Relaxed structures from a DFT study of interstitial H at the C core of the Lomer edge dislocation in SiC (F-43m)

They can include metastable forms and reference structures, such as a clean host or a free molecule. Learned potentials proposed many of the starting structures, and made any amorphous part.

The defect in the perfect supercell (C288HSi288, net moment 1 μB), relaxed in r2SCAN:
577
Lattice="16.0065 -15.0911 0 16.0065 15.0911 0 0 0 12.3218" pbc="T T T"
C 16.009 -13.204 0
Si 17.787 -12.575 0
C 12.451 -10.689 0
C 17.787 -10.689 0
Si 14.23 -10.06 0
Si 19.565 -10.061 0
C 8.894 -8.173 0
C 14.229 -8.174 0
C 19.565 -8.174 0
Si 10.672 -7.545 0
Si 16.008 -7.545 0
Si 21.343 -7.546 0
C 10.672 -5.659 0
C 16.008 -5.659 0
C 21.343 -5.659 0
Si 7.116 -5.03 0
Si 12.451 -5.03 0
Si 17.786 -5.03 0
Si 23.121 -5.031 0
C 7.116 -3.144 0
C 12.451 -3.144 0
C 17.786 -3.144 0
C 23.119 -3.144 0.002
C 28.46 -3.146 0.003
Si 3.56 -2.515 0.001
Si 8.894 -2.515 0
Si 14.229 -2.515 0
Si 19.564 -2.515 0
Si 24.896 -2.516 0.007
C 3.56 -0.629 0
C 8.894 -0.629 0
C 14.229 -0.629 0
C 19.563 -0.629 0.001
C 24.899 -0.628 0.001
C 30.24 -0.629 0.002
Si 0.004 0 0.001
Si 5.338 0 0
Si 10.673 0 0
Si 16.008 0 0
Si 21.341 0 0.001
Si 26.677 0.005 0.007
C 5.338 1.887 0
C 10.673 1.886 0
C 16.008 1.886 0
C 21.343 1.887 0.001
C 26.678 1.89 0.002
Si 7.116 2.515 0
Si 12.451 2.515 0
Si 17.786 2.515 0
Si 23.121 2.517 0.001
Si 28.458 2.516 0
C 7.116 4.401 0
C 12.451 4.401 0
C 17.787 4.402 0
C 23.122 4.403 0.001
Si 8.894 5.03 0
Si 14.23 5.029 0
Si 19.565 5.031 0
Si 24.9 5.032 0
C 8.894 6.916 0
C 14.23 6.915 0.001
C 19.565 6.917 0
Si 10.673 7.543 0.001
Si 16.009 7.545 0
Si 21.344 7.546 0
C 10.674 9.429 0.002
C 16.009 9.432 0
C 21.344 9.432 0
Si 12.452 10.059 0.001
Si 17.787 10.061 0
C 17.788 11.947 0.001
Si 14.231 12.576 0.001
Si 15.119 -12.576 1.54
C 15.119 -10.689 1.54
C 20.455 -10.689 1.54
Si 11.562 -10.06 1.54
Si 16.897 -10.061 1.54
C 11.562 -8.174 1.54
C 16.897 -8.174 1.54
C 22.233 -8.174 1.54
Si 8.005 -7.545 1.54
Si 13.34 -7.545 1.54
Si 18.676 -7.545 1.54
C 8.005 -5.658 1.54
C 13.34 -5.659 1.54
C 18.675 -5.659 1.54
C 24.011 -5.659 1.54
Si 9.783 -5.03 1.54
Si 15.118 -5.03 1.54
Si 20.454 -5.03 1.54
Si 25.79 -5.031 1.541
C 4.449 -3.144 1.54
C 9.784 -3.144 1.54
C 15.118 -3.144 1.54
C 20.453 -3.144 1.541
C 25.79 -3.144 1.543
Si 6.227 -2.515 1.54
Si 11.562 -2.515 1.54
Si 16.896 -2.515 1.54
Si 22.23 -2.515 1.541
Si 27.569 -2.515 1.541
C 0.893 -0.629 1.541
C 6.227 -0.629 1.54
C 11.562 -0.629 1.54
C 16.896 -0.629 1.54
C 22.231 -0.628 1.541
C 27.568 -0.629 1.543
Si 2.671 0 1.541
Si 8.005 0 1.54
Si 13.34 0 1.54
Si 18.675 0 1.541
Si 24.009 0.001 1.541
Si 29.347 0 1.541
C 2.67 1.887 1.541
C 8.005 1.886 1.54
C 13.341 1.886 1.54
C 18.675 1.887 1.54
C 24.01 1.888 1.541
C 29.347 1.886 1.54
Si 4.448 2.515 1.54
Si 9.784 2.515 1.54
Si 15.119 2.515 1.54
Si 20.453 2.516 1.54
Si 25.788 2.517 1.541
C 9.784 4.401 1.54
C 15.119 4.401 1.54
C 20.454 4.402 1.54
C 25.789 4.403 1.541
Si 6.226 5.03 1.54
Si 11.562 5.029 1.541
Si 16.898 5.03 1.54
Si 22.232 5.032 1.541
C 11.563 6.915 1.541
C 16.898 6.917 1.54
C 22.233 6.918 1.54
Si 8.005 7.545 1.54
Si 13.341 7.545 1.541
Si 18.676 7.546 1.54
C 13.341 9.431 1.541
C 18.677 9.432 1.54
Si 15.12 10.06 1.541
Si 20.455 10.061 1.54
C 15.121 11.947 1.541
Si 16.899 12.576 1.541
C 16.008 -13.205 3.081
Si 17.787 -12.576 3.081
C 12.451 -10.689 3.081
C 17.787 -10.689 3.081
Si 14.229 -10.061 3.081
Si 19.565 -10.06 3.081
C 8.894 -8.173 3.081
C 14.229 -8.174 3.081
C 19.565 -8.174 3.081
Si 10.672 -7.545 3.081
Si 16.008 -7.545 3.081
Si 21.344 -7.545 3.081
C 10.672 -5.659 3.081
C 16.008 -5.659 3.081
C 21.343 -5.659 3.081
Si 7.116 -5.03 3.081
Si 12.451 -5.03 3.081
Si 17.786 -5.03 3.081
Si 23.122 -5.03 3.081
C 7.116 -3.143 3.081
C 12.451 -3.144 3.081
C 17.785 -3.144 3.081
C 23.121 -3.143 3.08
C 28.459 -3.145 3.08
Si 3.56 -2.515 3.081
Si 8.894 -2.515 3.081
Si 14.229 -2.515 3.081
Si 19.563 -2.515 3.081
Si 24.9 -2.514 3.08
C 3.56 -0.628 3.081
C 8.894 -0.629 3.081
C 14.229 -0.629 3.081
C 19.564 -0.629 3.081
C 24.899 -0.628 3.081
C 30.237 -0.629 3.081
Si 0.002 0 3.081
Si 5.338 0 3.081
Si 10.673 0 3.081
Si 16.008 0 3.081
Si 21.342 0.001 3.081
Si 26.678 0 3.081
C 5.338 1.887 3.081
C 10.673 1.886 3.081
C 16.008 1.886 3.081
C 21.343 1.887 3.081
C 26.678 1.887 3.081
Si 7.116 2.515 3.081
Si 12.451 2.515 3.081
Si 17.786 2.515 3.081
Si 23.121 2.516 3.081
Si 28.457 2.515 3.081
C 7.116 4.402 3.081
C 12.452 4.401 3.081
C 17.787 4.402 3.081
C 23.122 4.403 3.081
Si 8.894 5.03 3.081
Si 14.23 5.03 3.081
Si 19.565 5.031 3.081
Si 24.9 5.032 3.081
C 8.894 6.917 3.081
C 14.23 6.916 3.081
C 19.565 6.917 3.081
Si 10.673 7.545 3.081
Si 16.009 7.545 3.081
Si 21.344 7.546 3.081
C 10.673 9.431 3.081
C 16.009 9.431 3.081
C 21.344 9.432 3.081
Si 12.452 10.06 3.081
Si 17.787 10.061 3.081
C 17.788 11.947 3.081
Si 14.23 12.575 3.081
Si 15.119 -12.576 4.621
C 15.119 -10.689 4.621
C 20.455 -10.689 4.621
Si 11.562 -10.06 4.621
Si 16.897 -10.061 4.621
C 11.562 -8.174 4.621
C 16.897 -8.174 4.621
C 22.233 -8.174 4.621
Si 8.005 -7.545 4.621
Si 13.34 -7.545 4.621
Si 18.676 -7.545 4.621
C 8.005 -5.658 4.621
C 13.34 -5.659 4.621
C 18.675 -5.659 4.621
C 24.011 -5.659 4.621
Si 9.783 -5.03 4.621
Si 15.118 -5.03 4.621
Si 20.454 -5.03 4.621
Si 25.79 -5.031 4.62
C 4.449 -3.144 4.621
C 9.784 -3.144 4.621
C 15.118 -3.144 4.621
C 20.453 -3.144 4.62
C 25.79 -3.144 4.619
Si 6.227 -2.515 4.621
Si 11.562 -2.515 4.621
Si 16.896 -2.515 4.621
Si 22.23 -2.515 4.62
Si 27.569 -2.515 4.62
C 0.893 -0.629 4.62
C 6.227 -0.629 4.621
C 11.562 -0.629 4.621
C 16.896 -0.629 4.621
C 22.231 -0.628 4.62
C 27.568 -0.629 4.619
Si 2.671 0 4.621
Si 8.005 0 4.621
Si 13.34 0 4.621
Si 18.675 0 4.621
Si 24.009 0.001 4.62
Si 29.347 0 4.621
C 2.67 1.887 4.621
C 8.005 1.886 4.621
C 13.341 1.886 4.621
C 18.675 1.887 4.621
C 24.01 1.888 4.62
C 29.347 1.887 4.621
Si 4.448 2.515 4.621
Si 9.784 2.515 4.621
Si 15.119 2.515 4.621
Si 20.453 2.516 4.621
Si 25.788 2.517 4.62
C 9.784 4.401 4.621
C 15.119 4.401 4.621
C 20.454 4.402 4.621
C 25.789 4.403 4.62
Si 6.226 5.03 4.621
Si 11.562 5.029 4.621
Si 16.898 5.03 4.621
Si 22.232 5.032 4.621
C 11.563 6.915 4.62
C 16.898 6.917 4.621
C 22.233 6.918 4.621
Si 8.005 7.545 4.621
Si 13.341 7.545 4.621
Si 18.676 7.546 4.621
C 13.341 9.431 4.62
C 18.677 9.432 4.621
Si 15.12 10.06 4.621
Si 20.455 10.061 4.621
C 15.121 11.947 4.62
Si 16.899 12.576 4.621
C 16.009 -13.204 6.161
Si 17.787 -12.575 6.161
C 12.451 -10.689 6.161
C 17.787 -10.689 6.161
Si 14.23 -10.06 6.161
Si 19.565 -10.061 6.161
C 8.894 -8.173 6.161
C 14.229 -8.174 6.161
C 19.565 -8.174 6.161
Si 10.672 -7.545 6.161
Si 16.008 -7.545 6.161
Si 21.343 -7.546 6.161
C 10.672 -5.659 6.161
C 16.008 -5.659 6.161
C 21.343 -5.659 6.161
Si 7.116 -5.03 6.161
Si 12.451 -5.03 6.161
Si 17.786 -5.03 6.161
Si 23.121 -5.031 6.161
C 7.116 -3.144 6.161
C 12.451 -3.144 6.161
C 17.786 -3.144 6.161
C 23.118 -3.144 6.16
C 28.46 -3.146 6.157
Si 3.56 -2.515 6.161
Si 8.894 -2.515 6.161
Si 14.229 -2.515 6.161
Si 19.564 -2.515 6.161
Si 24.896 -2.516 6.154
C 3.56 -0.629 6.161
C 8.894 -0.629 6.161
C 14.229 -0.629 6.161
C 19.563 -0.629 6.161
C 24.899 -0.628 6.16
C 30.24 -0.629 6.16
Si 0.004 0 6.16
Si 5.338 0 6.161
Si 10.673 0 6.161
Si 16.008 0 6.161
Si 21.341 0 6.16
Si 26.677 0.005 6.154
C 5.338 1.887 6.161
C 10.673 1.886 6.161
C 16.008 1.886 6.161
C 21.343 1.887 6.161
C 26.678 1.89 6.16
Si 7.116 2.515 6.161
Si 12.451 2.515 6.161
Si 17.786 2.515 6.161
Si 23.121 2.517 6.16
Si 28.458 2.516 6.161
C 7.116 4.401 6.161
C 12.451 4.401 6.161
C 17.787 4.402 6.161
C 23.122 4.403 6.16
Si 8.894 5.03 6.161
Si 14.23 5.029 6.161
Si 19.565 5.031 6.161
Si 24.9 5.032 6.161
C 8.894 6.916 6.161
C 14.23 6.915 6.161
C 19.565 6.917 6.161
Si 10.673 7.543 6.16
Si 16.009 7.545 6.161
Si 21.344 7.546 6.161
C 10.674 9.429 6.159
C 16.009 9.432 6.161
C 21.344 9.432 6.161
Si 12.452 10.059 6.16
Si 17.787 10.061 6.161
C 17.788 11.947 6.161
Si 14.231 12.576 6.16
Si 15.12 -12.574 7.702
C 15.12 -10.688 7.701
C 20.454 -10.69 7.701
Si 11.562 -10.06 7.701
Si 16.898 -10.06 7.701
C 11.562 -8.174 7.701
C 16.897 -8.174 7.701
C 22.232 -8.175 7.701
Si 8.005 -7.545 7.701
Si 13.34 -7.545 7.701
Si 18.676 -7.545 7.701
C 8.005 -5.659 7.701
C 13.34 -5.659 7.701
C 18.675 -5.659 7.701
C 24.009 -5.662 7.701
Si 9.783 -5.03 7.701
Si 15.119 -5.03 7.701
Si 20.454 -5.03 7.701
Si 25.788 -5.039 7.698
C 25.779 -3.159 7.683
C 4.449 -3.144 7.701
C 9.783 -3.144 7.701
C 15.118 -3.144 7.701
C 20.453 -3.144 7.701
Si 6.227 -2.515 7.701
Si 11.562 -2.515 7.701
Si 16.897 -2.515 7.701
Si 22.231 -2.515 7.701
Si 27.568 -2.515 7.701
C 0.892 -0.628 7.701
C 6.227 -0.629 7.701
C 11.562 -0.629 7.701
C 16.897 -0.629 7.701
C 22.229 -0.629 7.699
C 27.579 -0.614 7.683
Si 2.671 0 7.701
Si 8.005 0 7.701
Si 13.34 0 7.701
Si 18.675 0 7.701
Si 24.004 0.005 7.697
Si 29.355 0.005 7.698
C 2.67 1.887 7.701
C 8.005 1.886 7.701
C 13.341 1.886 7.701
C 18.676 1.886 7.701
C 24.01 1.89 7.699
C 29.349 1.889 7.702
Si 4.448 2.515 7.701
Si 9.784 2.515 7.701
Si 15.119 2.515 7.701
Si 20.454 2.515 7.701
Si 25.789 2.517 7.701
C 9.784 4.401 7.701
C 15.119 4.401 7.701
C 20.454 4.402 7.701
C 25.789 4.403 7.701
Si 6.226 5.03 7.701
Si 11.562 5.029 7.701
Si 16.898 5.03 7.701
Si 22.233 5.031 7.701
C 11.562 6.915 7.701
C 16.898 6.917 7.701
C 22.233 6.917 7.701
Si 8.004 7.543 7.701
Si 13.341 7.543 7.7
Si 18.676 7.546 7.701
C 13.342 9.429 7.699
C 18.676 9.432 7.701
Si 15.12 10.06 7.701
Si 20.455 10.061 7.701
C 15.122 11.947 7.7
Si 16.9 12.576 7.7
C 16.009 -13.204 9.242
Si 17.788 -12.575 9.242
C 12.451 -10.688 9.242
C 17.787 -10.689 9.242
Si 14.23 -10.06 9.242
Si 19.565 -10.061 9.242
C 8.894 -8.173 9.242
C 14.23 -8.174 9.242
C 19.565 -8.174 9.242
Si 10.672 -7.545 9.242
Si 16.008 -7.545 9.242
Si 21.343 -7.546 9.242
C 10.672 -5.659 9.242
C 16.008 -5.659 9.242
C 21.342 -5.66 9.242
Si 7.116 -5.03 9.242
Si 12.451 -5.03 9.242
Si 17.786 -5.03 9.242
Si 23.121 -5.032 9.242
C 28.479 -3.159 9.241
C 7.116 -3.144 9.242
C 12.451 -3.144 9.242
C 17.786 -3.144 9.242
C 23.117 -3.145 9.242
Si 3.56 -2.515 9.242
Si 8.894 -2.515 9.242
Si 14.229 -2.515 9.242
Si 19.564 -2.515 9.242
Si 24.901 -2.515 9.241
H 26.683 -1.881 9.242
C 3.56 -0.629 9.242
C 8.894 -0.629 9.242
C 14.229 -0.629 9.242
C 19.564 -0.629 9.242
C 24.879 -0.614 9.242
C 30.238 -0.628 9.242
Si 0.004 0.001 9.242
Si 5.338 0 9.242
Si 10.673 0 9.242
Si 16.008 0 9.242
Si 21.342 0 9.242
Si 26.678 0 9.241
C 5.337 1.887 9.242
C 10.673 1.886 9.242
C 16.008 1.886 9.242
C 21.343 1.887 9.242
C 26.679 1.891 9.242
Si 7.116 2.515 9.242
Si 12.451 2.515 9.242
Si 17.787 2.515 9.242
Si 23.122 2.516 9.242
Si 28.458 2.517 9.242
C 7.116 4.401 9.242
C 12.451 4.401 9.242
C 17.787 4.402 9.242
C 23.122 4.403 9.242
Si 8.894 5.029 9.242
Si 14.23 5.03 9.242
Si 19.565 5.031 9.242
Si 24.9 5.032 9.242
C 8.894 6.915 9.242
C 14.23 6.916 9.242
C 19.565 6.917 9.242
Si 10.673 7.543 9.242
Si 16.008 7.545 9.242
Si 21.344 7.546 9.242
C 10.673 9.43 9.242
C 16.009 9.432 9.242
C 21.344 9.432 9.242
Si 12.455 10.052 9.241
Si 17.787 10.061 9.242
C 17.788 11.947 9.242
Si 14.239 12.575 9.242
Si 15.121 -12.574 10.782
C 15.12 -10.688 10.782
C 20.454 -10.69 10.782
Si 11.562 -10.06 10.782
Si 16.898 -10.06 10.782
C 11.562 -8.174 10.782
C 16.897 -8.174 10.782
C 22.232 -8.175 10.782
Si 8.005 -7.545 10.782
Si 13.34 -7.545 10.782
Si 18.676 -7.545 10.782
C 8.005 -5.659 10.782
C 13.34 -5.659 10.782
C 18.675 -5.659 10.782
C 24.009 -5.662 10.782
Si 9.783 -5.03 10.782
Si 15.119 -5.03 10.782
Si 20.454 -5.03 10.782
Si 25.788 -5.038 10.785
C 25.779 -3.159 10.799
C 4.449 -3.144 10.782
C 9.783 -3.144 10.782
C 15.118 -3.144 10.782
C 20.453 -3.144 10.782
Si 6.227 -2.515 10.782
Si 11.562 -2.515 10.782
Si 16.897 -2.515 10.782
Si 22.231 -2.515 10.782
Si 27.568 -2.515 10.781
C 0.892 -0.628 10.782
C 6.227 -0.629 10.782
C 11.562 -0.629 10.782
C 16.897 -0.629 10.782
C 22.229 -0.629 10.783
C 27.579 -0.614 10.8
Si 2.671 0 10.782
Si 8.005 0 10.782
Si 13.34 0 10.782
Si 18.675 0 10.782
Si 24.004 0.005 10.787
Si 29.355 0.005 10.784
C 2.67 1.887 10.782
C 8.005 1.886 10.782
C 13.341 1.886 10.782
C 18.676 1.886 10.782
C 24.01 1.89 10.784
C 29.349 1.889 10.782
Si 4.448 2.515 10.782
Si 9.784 2.515 10.782
Si 15.119 2.515 10.782
Si 20.454 2.515 10.782
Si 25.789 2.517 10.782
C 9.784 4.401 10.782
C 15.119 4.401 10.782
C 20.454 4.402 10.782
C 25.789 4.403 10.782
Si 6.226 5.03 10.782
Si 11.562 5.029 10.782
Si 16.898 5.03 10.782
Si 22.233 5.031 10.782
C 11.562 6.915 10.782
C 16.898 6.917 10.782
C 22.233 6.917 10.782
Si 8.004 7.543 10.782
Si 13.341 7.543 10.783
Si 18.676 7.546 10.782
C 13.342 9.429 10.784
C 18.676 9.432 10.782
Si 15.12 10.06 10.782
Si 20.455 10.061 10.782
C 15.122 11.947 10.784
Si 16.9 12.576 10.783
